Relaxed surfaces of Lu2Ru2O7 (Fd-3m)

Miller indices refer to the conventional cell with roughly a = 10.1 Å. A slab's termination, or an adsorbate's site, needn't be the most stable one. Unless it was free, the lattice is the bulk crystal's, which may come from another functional.

A (110) slab (16 Lu, 56 O and 16 Ru atoms, net moment 0.1 μB), relaxed in r2SCAN with the first 56 atoms held:
88
Lattice="7.1086 0 0 0 10.0462 0 0 0 29.9802" pbc="T T F"
O 2.024 1.256 11.189
O 5.07 1.256 11.174
O 1.531 3.767 11.189
O 5.593 3.767 11.174
Lu 0.017 0 11.436
Ru 3.562 0 11.436
Lu 3.537 5.023 11.436
Ru 7.101 5.023 11.436
O 1.531 6.279 11.682
O 5.593 6.279 11.697
O 2.024 8.79 11.682
O 5.07 8.79 11.697
O 3.554 0.885 13.213
O 0 1.256 13.213
Lu 1.777 2.512 13.196
Lu 5.331 2.512 13.23
O 3.554 3.767 13.213
O 0 4.138 13.213
O 3.554 6.65 13.213
Ru 1.777 7.535 13.221
Ru 5.331 7.535 13.205
O 0 8.419 13.213
O 1.516 6.279 14.729
O 5.578 6.279 14.744
O 2.039 8.79 14.729
O 5.085 8.79 14.744
Ru 3.546 0 14.99
Lu 7.091 0 14.99
Ru 0.008 5.023 14.99
Lu 3.572 5.023 14.99
O 5.085 1.256 15.237
O 5.578 3.767 15.237
O 2.039 1.256 15.252
O 1.516 3.767 15.252
O 0 1.627 16.767
Ru 1.777 2.512 16.759
Ru 5.331 2.512 16.775
O 3.554 3.396 16.767
O 0 5.908 16.767
O 3.554 6.279 16.767
Lu 1.777 7.535 16.784
Lu 5.331 7.535 16.75
O 0 8.79 16.767
O 3.554 9.162 16.767
O 2.024 1.256 18.298
O 5.07 1.256 18.283
O 1.531 3.767 18.298
O 5.593 3.767 18.283
Lu 0.017 0 18.544
Ru 3.562 0 18.544
Lu 3.537 5.023 18.544
Ru 7.101 5.023 18.544
O 1.531 6.279 18.791
O 5.593 6.279 18.806
O 2.024 8.79 18.791
O 5.07 8.79 18.806
O 5.161 8.781 7.721
O 1.908 8.755 7.751
Ru 3.56 9.833 7.978
Lu 0.03 10.033 8.083
O 2.114 1.208 8.211
O 5.045 1.216 8.209
O 0.011 1.556 9.674
Ru 1.852 2.417 9.675
Ru 5.266 2.414 9.672
O 3.555 3.244 9.681
O 7.101 5.966 9.682
O 3.555 6.312 9.714
Lu 5.336 7.441 9.722
Lu 1.771 7.453 9.706
O 7.091 8.799 9.718
O 3.546 9.128 9.727
O 3.562 0.943 20.298
O 7.108 1.289 20.267
Lu 1.783 2.43 20.274
Lu 5.327 2.417 20.258
O 3.571 3.775 20.262
O 0.008 4.105 20.253
O 3.544 6.579 20.306
Ru 1.703 7.44 20.305
Ru 5.396 7.437 20.309
O 7.107 8.267 20.299
O 1.44 6.231 21.769
O 5.618 6.239 21.772
Lu 3.525 5.01 21.898
Ru 7.103 4.81 22.003
O 1.646 3.732 22.229
O 5.502 3.758 22.259

A (110) slab with OH added as an adsorbate (1 H, 16 Lu, 57 O and 16 Ru atoms, net moment 0.9 μB), relaxed in r2SCAN with the first 46 atoms held:
90
Lattice="7.1086 0 0 0 10.0462 0 0 0 29.9802" pbc="T T F"
O 1.908 8.755 6.501
O 5.161 8.781 6.471
Ru 3.56 9.833 6.728
Lu 0.03 10.033 6.833
O 2.114 1.208 6.961
O 5.045 1.216 6.959
O 0.011 1.556 8.424
Ru 1.852 2.417 8.425
Ru 5.266 2.414 8.422
O 3.555 3.244 8.431
O 7.101 5.966 8.432
O 3.555 6.312 8.464
Lu 5.336 7.441 8.472
Lu 1.771 7.453 8.456
O 7.091 8.799 8.468
O 3.546 9.128 8.477
O 2.024 1.256 9.939
O 5.07 1.256 9.924
O 1.531 3.767 9.939
O 5.593 3.767 9.924
Lu 0.017 0 10.186
Ru 3.562 0 10.186
Lu 3.537 5.023 10.186
Ru 7.101 5.023 10.186
O 1.531 6.279 10.432
O 5.593 6.279 10.447
O 2.024 8.79 10.432
O 5.07 8.79 10.447
Lu 1.777 2.512 11.946
O 3.554 0.885 11.963
O 0 1.256 11.963
Lu 5.331 2.512 11.98
O 3.554 3.767 11.963
O 0 4.138 11.963
O 3.554 6.65 11.963
Ru 1.777 7.535 11.971
Ru 5.331 7.535 11.955
O 0 8.419 11.963
O 1.516 6.279 13.479
O 5.578 6.279 13.494
O 2.039 8.79 13.479
O 5.085 8.79 13.494
Ru 3.546 0 13.74
Lu 7.091 0 13.74
Ru 0.008 5.023 13.74
Lu 3.572 5.023 13.74
O 2.038 1.253 13.962
O 5.077 1.261 13.963
O 1.529 3.775 13.973
O 5.571 3.774 13.981
O 0 1.665 15.425
Ru 1.769 2.497 15.454
Ru 5.335 2.496 15.501
O 3.554 3.36 15.511
O 0.011 5.849 15.53
O 3.547 6.263 15.539
Lu 1.781 7.549 15.511
Lu 5.302 7.574 15.47
O 0 8.777 15.514
O 3.533 9.158 15.541
O 1.992 1.203 16.946
O 5.116 1.162 16.921
O 1.551 3.765 17.018
O 5.557 3.753 17.073
Ru 3.565 0.015 17.346
Lu 3.523 4.985 17.306
Ru 7.102 5.007 17.338
Lu 7.096 9.938 17.418
O 1.503 6.292 17.541
O 5.627 6.27 17.474
O 2.009 8.786 17.594
O 5.082 8.768 17.559
Lu 1.763 2.435 18.788
Lu 5.298 2.419 18.921
O 3.606 6.602 18.916
O 3.537 1.034 18.998
O 7.107 1.317 18.954
Ru 5.441 7.417 18.973
O 0.083 4.145 19.128
Ru 1.801 7.488 19.072
O 7.098 8.276 19.07
O 3.435 3.885 19.267
O 5.582 6.136 20.433
Lu 3.393 5.403 20.804
O 2.007 7.157 20.813
O 5.749 3.024 20.945
Ru 6.585 4.621 20.99
O 1.16 4.654 21.515
O 5.007 4.925 22.394
H 4.923 4.088 22.867

A (110) slab with OH added as an adsorbate (1 H, 16 Lu, 57 O and 16 Ru atoms, net moment 1 μB), relaxed in r2SCAN with the first 46 atoms held:
90
Lattice="7.1086 0 0 0 10.0462 0 0 0 29.9802" pbc="T T F"
O 1.908 8.755 6.501
O 5.161 8.781 6.471
Ru 3.56 9.833 6.728
Lu 0.03 10.033 6.833
O 2.114 1.208 6.961
O 5.045 1.216 6.959
O 0.011 1.556 8.424
Ru 1.852 2.417 8.425
Ru 5.266 2.414 8.422
O 3.555 3.244 8.431
O 7.101 5.966 8.432
O 3.555 6.312 8.464
Lu 5.336 7.441 8.472
Lu 1.771 7.453 8.456
O 7.091 8.799 8.468
O 3.546 9.128 8.477
O 2.024 1.256 9.939
O 5.07 1.256 9.924
O 1.531 3.767 9.939
O 5.593 3.767 9.924
Lu 0.017 0 10.186
Ru 3.562 0 10.186
Lu 3.537 5.023 10.186
Ru 7.101 5.023 10.186
O 1.531 6.279 10.432
O 5.593 6.279 10.447
O 2.024 8.79 10.432
O 5.07 8.79 10.447
Lu 1.777 2.512 11.946
O 3.554 0.885 11.963
O 0 1.256 11.963
Lu 5.331 2.512 11.98
O 3.554 3.767 11.963
O 0 4.138 11.963
O 3.554 6.65 11.963
Ru 1.777 7.535 11.971
Ru 5.331 7.535 11.955
O 0 8.419 11.963
O 1.516 6.279 13.479
O 5.578 6.279 13.494
O 2.039 8.79 13.479
O 5.085 8.79 13.494
Ru 3.546 0 13.74
Lu 7.091 0 13.74
Ru 0.008 5.023 13.74
Lu 3.572 5.023 13.74
O 2.044 1.25 13.957
O 5.075 1.257 13.963
O 1.528 3.771 13.989
O 5.571 3.771 13.977
O 0.002 1.665 15.404
Ru 1.764 2.477 15.463
Ru 5.347 2.494 15.5
O 3.553 3.37 15.516
O 7.07 5.906 15.5
O 3.554 6.305 15.497
Lu 5.314 7.597 15.477
Lu 1.787 7.58 15.566
O 0.011 8.813 15.558
O 3.537 9.176 15.567
O 1.981 1.172 16.973
O 5.145 1.183 16.961
O 1.509 3.729 16.991
O 5.604 3.754 17.023
Lu 3.446 4.996 17.201
Ru 0.001 5.026 17.264
Ru 3.581 0.023 17.393
O 1.499 6.252 17.52
O 5.589 6.269 17.521
Lu 0.007 9.918 17.5
O 5.095 8.77 17.61
O 2.068 8.748 17.691
Lu 1.797 2.402 18.873
Lu 5.35 2.477 18.946
O 3.6 1.039 19.03
O 3.529 3.812 18.985
O 0.103 4.086 19.004
O 3.555 6.577 19.042
Ru 5.381 7.406 19.032
O 7.107 1.302 19.052
O 7.088 8.212 19.143
Ru 1.792 7.514 19.235
O 5.616 6.173 20.537
O 2.442 8.578 20.466
Lu 3.618 5.03 20.617
O 1.439 6.034 20.567
Ru 7.03 4.837 20.732
O 1.689 3.483 21.045
O 5.466 3.696 20.958
H 1.552 2.905 21.802

A (110) slab with OH added as an adsorbate (1 H, 16 Lu, 57 O and 16 Ru atoms, net moment 0.9 μB), relaxed in r2SCAN with the first 46 atoms held:
90
Lattice="7.1086 0 0 0 10.0462 0 0 0 29.9802" pbc="T T F"
O 1.908 8.755 6.501
O 5.161 8.781 6.471
Ru 3.56 9.833 6.728
Lu 0.03 10.033 6.833
O 2.114 1.208 6.961
O 5.045 1.216 6.959
O 0.011 1.556 8.424
Ru 1.852 2.417 8.425
Ru 5.266 2.414 8.422
O 3.555 3.244 8.431
O 7.101 5.966 8.432
O 3.555 6.312 8.464
Lu 5.336 7.441 8.472
Lu 1.771 7.453 8.456
O 7.091 8.799 8.468
O 3.546 9.128 8.477
O 2.024 1.256 9.939
O 5.07 1.256 9.924
O 1.531 3.767 9.939
O 5.593 3.767 9.924
Lu 0.017 0 10.186
Ru 3.562 0 10.186
Lu 3.537 5.023 10.186
Ru 7.101 5.023 10.186
O 1.531 6.279 10.432
O 5.593 6.279 10.447
O 2.024 8.79 10.432
O 5.07 8.79 10.447
Lu 1.777 2.512 11.946
O 3.554 0.885 11.963
O 0 1.256 11.963
Lu 5.331 2.512 11.98
O 3.554 3.767 11.963
O 0 4.138 11.963
O 3.554 6.65 11.963
Ru 1.777 7.535 11.971
Ru 5.331 7.535 11.955
O 0 8.419 11.963
O 1.516 6.279 13.479
O 5.578 6.279 13.494
O 2.039 8.79 13.479
O 5.085 8.79 13.494
Ru 3.546 0 13.74
Lu 7.091 0 13.74
Ru 0.008 5.023 13.74
Lu 3.572 5.023 13.74
O 2.042 1.249 13.976
O 5.081 1.249 13.951
O 1.516 3.767 13.997
O 5.573 3.768 13.975
O 7.107 1.649 15.427
Ru 1.763 2.48 15.492
Ru 5.348 2.483 15.487
O 3.551 3.368 15.5
O 0.006 5.88 15.515
O 3.547 6.311 15.484
Lu 1.805 7.615 15.51
Lu 5.306 7.602 15.487
O 7.103 8.806 15.55
O 3.571 9.179 15.564
O 1.992 1.196 16.986
O 5.122 1.189 16.974
O 1.507 3.747 17.035
O 5.601 3.757 16.973
Lu 3.531 4.969 17.18
Ru 7.091 5.015 17.278
Ru 3.563 0.027 17.412
O 1.52 6.26 17.507
O 5.57 6.266 17.482
Lu 0.021 9.931 17.493
O 2.037 8.75 17.603
O 5.087 8.791 17.709
Lu 5.352 2.448 18.908
O 3.599 3.787 18.93
Lu 1.753 2.499 18.985
O 3.555 6.549 19.008
Ru 1.748 7.387 19.044
O 3.536 0.995 19.06
O 0.011 1.292 19.057
O 7.014 4.144 19.074
Ru 5.406 7.335 19.06
O 0.043 8.185 19.106
O 5.619 6.138 20.486
Lu 3.572 4.967 20.611
O 1.578 6.145 20.564
O 1.755 3.667 20.915
Ru 0.192 4.865 20.928
O 5.278 3.409 21.017
H 5.423 2.956 21.852
O 6.807 5.074 22.526

A (110) slab (16 Lu, 56 O and 16 Ru atoms, net moment 0.2 μB), relaxed in r2SCAN with the first 46 atoms held:
88
Lattice="7.1086 0 0 0 10.0462 0 0 0 29.9802" pbc="T T F"
O 1.908 8.755 6.501
O 5.161 8.781 6.471
Ru 3.56 9.833 6.728
Lu 0.03 10.033 6.833
O 2.114 1.208 6.961
O 5.045 1.216 6.959
O 0.011 1.556 8.424
Ru 1.852 2.417 8.425
Ru 5.266 2.414 8.422
O 3.555 3.244 8.431
O 7.101 5.966 8.432
O 3.555 6.312 8.464
Lu 5.336 7.441 8.472
Lu 1.771 7.453 8.456
O 7.091 8.799 8.468
O 3.546 9.128 8.477
O 2.024 1.256 9.939
O 5.07 1.256 9.924
O 1.531 3.767 9.939
O 5.593 3.767 9.924
Lu 0.017 0 10.186
Ru 3.562 0 10.186
Lu 3.537 5.023 10.186
Ru 7.101 5.023 10.186
O 1.531 6.279 10.432
O 5.593 6.279 10.447
O 2.024 8.79 10.432
O 5.07 8.79 10.447
Lu 1.777 2.512 11.946
O 3.554 0.885 11.963
O 0 1.256 11.963
Lu 5.331 2.512 11.98
O 3.554 3.767 11.963
O 0 4.138 11.963
O 3.554 6.65 11.963
Ru 1.777 7.535 11.971
Ru 5.331 7.535 11.955
O 0 8.419 11.963
O 1.516 6.279 13.479
O 5.578 6.279 13.494
O 2.039 8.79 13.479
O 5.085 8.79 13.494
Ru 3.546 0 13.74
Lu 7.091 0 13.74
Ru 0.008 5.023 13.74
Lu 3.572 5.023 13.74
O 2.04 1.244 13.971
O 5.082 1.248 13.956
O 1.517 3.764 13.994
O 5.576 3.765 13.98
O 7.107 1.651 15.433
Ru 1.763 2.478 15.485
Ru 5.344 2.48 15.497
O 3.553 3.361 15.492
O 7.103 5.907 15.497
O 3.551 6.304 15.494
Lu 1.811 7.621 15.521
Lu 5.307 7.602 15.488
O 7.106 8.81 15.554
O 3.558 9.182 15.568
O 1.992 1.197 17.002
O 5.113 1.19 16.987
O 1.517 3.752 16.999
O 5.593 3.75 16.987
Lu 3.535 4.958 17.19
Ru 7.1 5.024 17.243
Ru 3.56 0.023 17.419
O 5.569 6.245 17.508
O 1.527 6.264 17.487
Lu 0.008 9.922 17.501
O 2.031 8.751 17.638
O 5.07 8.77 17.678
Lu 5.346 2.45 18.969
Lu 1.761 2.453 18.976
O 3.561 3.754 18.953
O 0.004 4.09 18.965
O 3.541 6.501 19.024
O 3.556 0.983 19.082
O 7.106 1.28 19.072
Ru 1.71 7.349 19.061
Ru 5.381 7.346 19.062
O 7.106 8.193 19.091
O 1.456 6.162 20.534
O 5.602 6.169 20.543
Lu 3.533 4.958 20.612
Ru 7.104 4.738 20.743
O 1.637 3.667 20.947
O 5.487 3.682 20.957

A (110) slab with CO added as an adsorbate (1 C, 16 Lu, 57 O and 16 Ru atoms), relaxed in r2SCAN with the first 28 atoms held:
90
Lattice="7.1086 0 0 0 10.0462 0 0 0 29.9802" pbc="T T F"
O 2.007 8.762 6.448
O 5.145 8.79 6.487
Lu 7.053 0.042 6.842
Ru 3.531 9.867 6.757
O 5.016 1.243 6.933
O 2.11 1.188 6.988
O 7.102 1.574 8.432
O 7.107 6.003 8.436
O 0.006 8.825 8.445
Ru 1.844 2.438 8.459
Ru 5.258 2.436 8.461
O 3.551 3.26 8.453
O 3.558 6.327 8.484
Lu 1.759 7.433 8.516
Lu 5.352 7.439 8.501
O 3.558 9.14 8.519
O 5.07 1.256 9.94
O 5.593 3.767 9.94
O 2.024 1.256 9.955
O 1.531 3.767 9.955
Lu 0.017 0 10.202
Ru 3.562 0 10.202
Lu 3.537 5.023 10.202
Ru 7.101 5.023 10.202
O 1.531 6.279 10.448
O 2.024 8.79 10.448
O 5.593 6.279 10.463
O 5.07 8.79 10.463
O 3.537 0.834 11.981
O 0.002 1.259 11.983
Lu 1.761 2.543 11.993
Lu 5.354 2.55 12.013
O 3.556 3.756 11.995
O 7.102 4.141 11.978
O 3.559 6.654 11.977
Ru 1.775 7.542 11.979
Ru 5.337 7.54 11.975
O 0 8.424 11.99
O 1.524 6.28 13.479
O 5.578 6.29 13.516
O 2.039 8.789 13.525
O 5.088 8.792 13.539
Lu 3.565 5.06 13.735
Ru 3.552 -0.001 13.766
Lu 7.086 0.014 13.793
Ru 0.008 5.049 13.758
O 2.048 1.269 13.993
O 5.078 1.265 13.962
O 1.505 3.775 14.009
O 5.583 3.785 14.006
O 7.097 1.668 15.47
Ru 1.759 2.508 15.502
Ru 5.329 2.5 15.503
O 3.548 3.393 15.503
O 0.027 5.945 15.511
O 3.557 6.315 15.509
Lu 1.812 7.611 15.539
Lu 5.338 7.568 15.565
O 0.002 8.824 15.602
O 3.566 9.201 15.6
O 2.028 1.196 17.002
O 5.007 1.218 16.986
O 5.602 3.742 17.005
O 1.504 3.759 17.024
Lu 3.62 5.008 17.237
Ru 7.088 5.038 17.265
Ru 3.548 0.021 17.441
O 1.556 6.249 17.522
O 5.603 6.269 17.571
Lu 0.035 9.873 17.561
O 2.059 8.753 17.656
O 5.022 8.776 17.71
Lu 1.723 2.498 18.991
Lu 5.332 2.454 19.042
O 3.542 3.751 18.952
O 7.045 4.068 18.981
O 3.522 0.936 19.107
O 7.095 1.28 19.051
O 3.535 6.529 19.124
Ru 1.685 7.315 19.118
O 0.033 8.229 19.158
Ru 5.297 7.495 19.275
O 5.634 6.067 20.645
O 1.391 6.151 20.565
C 4.817 8.631 20.643
Ru 7.091 4.743 20.749
Lu 3.613 4.88 20.674
O 5.412 3.577 20.948
O 1.613 3.658 20.946
O 4.515 9.275 21.544

A (110) slab with CO added as an adsorbate (1 C, 16 Lu, 57 O and 16 Ru atoms, net moment 4 μB), relaxed in r2SCAN with the first 28 atoms held:
90
Lattice="7.1086 0 0 0 10.0462 0 0 0 29.9802" pbc="T T F"
O 2.007 8.762 6.448
O 5.145 8.79 6.487
Lu 7.053 0.042 6.842
Ru 3.531 9.867 6.757
O 5.016 1.243 6.933
O 2.11 1.188 6.988
O 7.102 1.574 8.432
O 7.107 6.003 8.436
O 0.006 8.825 8.445
Ru 1.844 2.438 8.459
Ru 5.258 2.436 8.461
O 3.551 3.26 8.453
O 3.558 6.327 8.484
Lu 1.759 7.433 8.516
Lu 5.352 7.439 8.501
O 3.558 9.14 8.519
O 5.07 1.256 9.94
O 5.593 3.767 9.94
O 2.024 1.256 9.955
O 1.531 3.767 9.955
Lu 0.017 0 10.202
Ru 3.562 0 10.202
Lu 3.537 5.023 10.202
Ru 7.101 5.023 10.202
O 1.531 6.279 10.448
O 2.024 8.79 10.448
O 5.593 6.279 10.463
O 5.07 8.79 10.463
O 3.544 0.839 11.982
O 0 1.261 11.982
Lu 1.759 2.549 11.992
Lu 5.348 2.545 12.027
O 3.556 3.759 11.994
O 7.105 4.141 11.977
O 3.559 6.652 11.984
Ru 1.774 7.542 11.984
Ru 5.338 7.539 11.969
O 0 8.422 11.983
O 1.509 6.282 13.483
O 5.581 6.295 13.514
O 2.04 8.786 13.524
O 5.092 8.8 13.533
Lu 3.567 5.06 13.736
Ru 3.547 0.002 13.767
Lu 7.105 0.016 13.789
Ru 0.011 5.043 13.755
O 2.05 1.266 13.988
O 5.071 1.269 13.98
O 1.522 3.78 14.007
O 5.572 3.791 14
O 0.001 1.676 15.434
Ru 1.767 2.493 15.503
Ru 5.343 2.505 15.523
O 3.552 3.38 15.54
O 7.104 5.927 15.51
O 3.544 6.315 15.517
Lu 5.301 7.624 15.5
Lu 1.799 7.616 15.615
O 0.005 8.827 15.596
O 3.551 9.189 15.605
O 1.989 1.205 17.015
O 5.142 1.203 17.002
O 1.514 3.759 17.026
O 5.606 3.773 17.017
Lu 3.461 5.005 17.23
Ru 0.004 5.059 17.251
Ru 3.575 0.038 17.424
O 5.569 6.272 17.505
Lu 0.014 9.931 17.541
O 1.489 6.28 17.575
O 2.071 8.762 17.693
O 5.103 8.784 17.673
Lu 1.787 2.438 18.968
Lu 5.338 2.46 18.97
O 3.553 3.807 19.019
O 0.013 4.107 18.977
Ru 5.433 7.375 19.047
O 3.569 1.034 19.085
O 0.004 1.316 19.089
O 3.585 6.57 19.079
O 7.087 8.269 19.19
Ru 1.79 7.518 19.257
Lu 3.651 5.031 20.65
O 1.491 6.058 20.606
O 5.689 6.154 20.566
C 2.297 8.668 20.612
Ru 0.055 4.732 20.728
O 1.536 3.589 21.025
O 5.539 3.675 20.981
O 2.627 9.312 21.503

A (110) slab with CO added as an adsorbate (1 C, 16 Lu, 57 O and 16 Ru atoms), relaxed in r2SCAN with the first 28 atoms held:
90
Lattice="7.1086 0 0 0 10.0462 0 0 0 29.9802" pbc="T T F"
O 2.007 8.762 6.448
O 5.145 8.79 6.487
Lu 7.053 0.042 6.842
Ru 3.531 9.867 6.757
O 5.016 1.243 6.933
O 2.11 1.188 6.988
O 7.102 1.574 8.432
O 7.107 6.003 8.436
O 0.006 8.825 8.445
Ru 1.844 2.438 8.459
Ru 5.258 2.436 8.461
O 3.551 3.26 8.453
O 3.558 6.327 8.484
Lu 1.759 7.433 8.516
Lu 5.352 7.439 8.501
O 3.558 9.14 8.519
O 5.07 1.256 9.94
O 5.593 3.767 9.94
O 2.024 1.256 9.955
O 1.531 3.767 9.955
Lu 0.017 0 10.202
Ru 3.562 0 10.202
Lu 3.537 5.023 10.202
Ru 7.101 5.023 10.202
O 1.531 6.279 10.448
O 2.024 8.79 10.448
O 5.593 6.279 10.463
O 5.07 8.79 10.463
O 3.542 0.838 11.983
O 0.001 1.26 11.983
Lu 1.76 2.545 11.993
Lu 5.351 2.546 12.016
O 3.556 3.756 11.993
O 7.103 4.145 11.979
O 3.558 6.655 11.977
Ru 1.774 7.542 11.981
Ru 5.338 7.54 11.971
O 0 8.421 11.988
O 1.52 6.282 13.486
O 5.579 6.293 13.515
O 2.038 8.789 13.524
O 5.09 8.796 13.535
Lu 3.565 5.058 13.735
Ru 3.549 0.002 13.768
Lu 7.096 0.026 13.801
Ru 0.011 5.045 13.761
O 2.04 1.259 13.992
O 5.082 1.263 13.97
O 1.502 3.768 14.006
O 5.588 3.781 14
O 7.103 1.663 15.487
Ru 1.768 2.5 15.504
Ru 5.335 2.504 15.507
O 3.549 3.384 15.474
O 0.005 5.936 15.521
O 3.553 6.32 15.502
Lu 1.815 7.63 15.548
Lu 5.315 7.6 15.506
O 7.108 8.827 15.609
O 3.564 9.2 15.605
O 2.039 1.214 17.019
O 5.015 1.247 16.998
O 1.526 3.777 17.001
O 5.58 3.792 16.975
Lu 3.539 4.983 17.219
Ru 7.097 5.031 17.271
Ru 3.564 0.05 17.47
O 1.536 6.287 17.505
O 5.574 6.28 17.526
Lu 0.025 9.901 17.572
O 2.067 8.786 17.7
O 5.033 8.809 17.746
O 3.558 3.738 18.94
Lu 1.708 2.556 19.029
Lu 5.398 2.561 19.04
O 7.099 4.153 18.994
O 3.547 0.937 19.124
O 7.1 1.305 19.063
O 3.548 6.469 19.057
Ru 1.718 7.323 19.115
Ru 5.381 7.333 19.12
O 7.107 8.194 19.105
O 1.449 6.237 20.588
O 5.6 6.219 20.596
Lu 3.56 4.886 20.67
O 1.7 3.675 20.942
O 5.418 3.678 20.953
Ru 0.006 4.822 20.953
C 0.01 5.129 22.767
O 0.015 5.289 23.905

A (110) slab (16 Lu, 56 O and 16 Ru atoms, net moment 4 μB), relaxed in r2SCAN with the first 28 atoms held:
88
Lattice="7.1086 0 0 0 10.0462 0 0 0 29.9802" pbc="T T F"
O 2.007 8.762 6.448
O 5.145 8.79 6.487
Lu 7.053 0.042 6.842
Ru 3.531 9.867 6.757
O 5.016 1.243 6.933
O 2.11 1.188 6.988
O 7.102 1.574 8.432
O 7.107 6.003 8.436
O 0.006 8.825 8.445
Ru 1.844 2.438 8.459
Ru 5.258 2.436 8.461
O 3.551 3.26 8.453
O 3.558 6.327 8.484
Lu 1.759 7.433 8.516
Lu 5.352 7.439 8.501
O 3.558 9.14 8.519
O 5.07 1.256 9.94
O 5.593 3.767 9.94
O 2.024 1.256 9.955
O 1.531 3.767 9.955
Lu 0.017 0 10.202
Ru 3.562 0 10.202
Lu 3.537 5.023 10.202
Ru 7.101 5.023 10.202
O 1.531 6.279 10.448
O 2.024 8.79 10.448
O 5.593 6.279 10.463
O 5.07 8.79 10.463
O 3.538 0.84 11.984
O 0 1.263 11.979
Lu 1.76 2.546 11.996
Lu 5.352 2.551 12.022
O 3.555 3.757 11.992
O 7.103 4.145 11.976
O 3.559 6.653 11.98
Ru 1.775 7.541 11.981
Ru 5.337 7.54 11.97
O 0 8.423 11.987
O 1.515 6.285 13.484
O 5.579 6.298 13.524
O 2.043 8.788 13.526
O 5.085 8.797 13.531
Lu 3.559 5.052 13.736
Ru 3.55 0.007 13.77
Lu 7.095 0.026 13.789
Ru 0.008 5.043 13.76
O 2.038 1.259 13.998
O 5.082 1.266 13.972
O 1.51 3.773 14.002
O 5.579 3.785 13.999
O 7.102 1.653 15.482
Ru 1.763 2.5 15.514
Ru 5.335 2.499 15.522
O 3.549 3.383 15.498
O 0.021 5.914 15.522
O 3.546 6.314 15.513
Lu 5.311 7.603 15.491
Lu 1.819 7.643 15.552
O 7.103 8.817 15.583
O 3.574 9.192 15.611
O 1.99 1.22 17.025
O 5.117 1.209 17.012
O 1.536 3.774 17.017
O 5.554 3.78 17.007
Lu 3.543 4.965 17.202
Ru 7.104 5.066 17.278
Ru 3.561 0.04 17.451
O 1.528 6.289 17.543
O 5.558 6.268 17.536
Lu 0.005 9.981 17.495
O 2.034 8.77 17.653
O 5.087 8.812 17.734
O 7.099 4.136 18.943
Lu 1.761 2.478 18.963
Lu 5.332 2.481 18.975
O 3.544 3.808 19.017
O 3.549 1.038 19.105
O 7.101 1.328 19.083
O 3.558 6.558 19.078
Ru 1.719 7.406 19.085
Ru 5.395 7.397 19.077
O 0.01 8.233 19.115
Lu 3.59 5.031 20.648
O 1.454 6.17 20.562
O 5.632 6.221 20.619
Ru 0.014 4.811 20.773
O 1.547 3.687 21.015
O 5.518 3.711 20.981

A (110) slab with H2O added as an adsorbate (2 H, 16 Lu, 57 O and 16 Ru atoms, net moment 2 μB), relaxed in r2SCAN with the first 28 atoms held:
91
Lattice="7.1086 0 0 0 10.0462 0 0 0 29.9802" pbc="T T F"
O 2.007 8.762 6.448
O 5.145 8.79 6.487
Lu 7.053 0.042 6.842
Ru 3.531 9.867 6.757
O 5.016 1.243 6.933
O 2.11 1.188 6.988
O 7.102 1.574 8.432
O 7.107 6.003 8.436
O 0.006 8.825 8.445
Ru 1.844 2.438 8.459
Ru 5.258 2.436 8.461
O 3.551 3.26 8.453
O 3.558 6.327 8.484
Lu 1.759 7.433 8.516
Lu 5.352 7.439 8.501
O 3.558 9.14 8.519
O 5.07 1.256 9.94
O 5.593 3.767 9.94
O 2.024 1.256 9.955
O 1.531 3.767 9.955
Lu 0.017 0 10.202
Ru 3.562 0 10.202
Lu 3.537 5.023 10.202
Ru 7.101 5.023 10.202
O 1.531 6.279 10.448
O 2.024 8.79 10.448
O 5.593 6.279 10.463
O 5.07 8.79 10.463
O 3.538 0.844 11.981
O 0.001 1.265 11.978
Lu 1.759 2.552 11.997
Lu 5.35 2.552 12.02
O 3.555 3.761 11.997
O 7.102 4.146 11.979
O 3.558 6.653 11.985
Ru 1.775 7.541 11.98
Ru 5.336 7.538 11.971
O -0.001 8.422 11.983
O 1.517 6.289 13.49
O 5.58 6.297 13.524
O 2.04 8.795 13.517
O 5.085 8.799 13.525
Ru 3.55 0.009 13.764
Lu 7.094 0.019 13.782
Ru 0.009 5.045 13.763
Lu 3.565 5.05 13.753
O 2.048 1.271 13.996
O 5.077 1.267 13.97
O 1.516 3.781 14.014
O 5.575 3.786 14.004
O 7.107 1.654 15.462
Ru 1.768 2.494 15.516
Ru 5.34 2.497 15.517
O 3.551 3.378 15.536
O 0.018 5.918 15.525
O 3.55 6.303 15.53
Lu 1.809 7.622 15.536
Lu 5.3 7.613 15.506
O 7.102 8.812 15.569
O 3.57 9.193 15.597
O 2.002 1.224 17.017
O 5.115 1.197 16.999
O 5.599 3.766 17.003
O 1.52 3.767 17.056
Lu 3.552 4.973 17.265
Ru 7.104 5.034 17.272
Ru 3.561 0.031 17.433
O 1.542 6.272 17.525
O 5.58 6.274 17.515
Lu 0.005 9.96 17.493
O 2.017 8.776 17.62
O 5.083 8.791 17.717
Lu 5.321 2.437 18.979
Lu 1.776 2.473 18.996
O 7.003 4.125 19.002
O 3.557 6.608 19.044
O 3.536 0.997 19.098
O 0.01 1.308 19.058
O 3.578 3.8 19.063
Ru 1.738 7.412 19.058
Ru 5.395 7.358 19.08
O 0.008 8.205 19.095
O 5.626 6.095 20.545
O 1.453 6.241 20.554
Ru 0.055 4.818 20.75
Lu 3.395 5.071 20.789
O 5.714 3.393 21.011
O 1.565 3.698 20.964
H 5.259 3.535 21.873
O 4.059 4.586 22.694
H 3.661 4.302 23.516
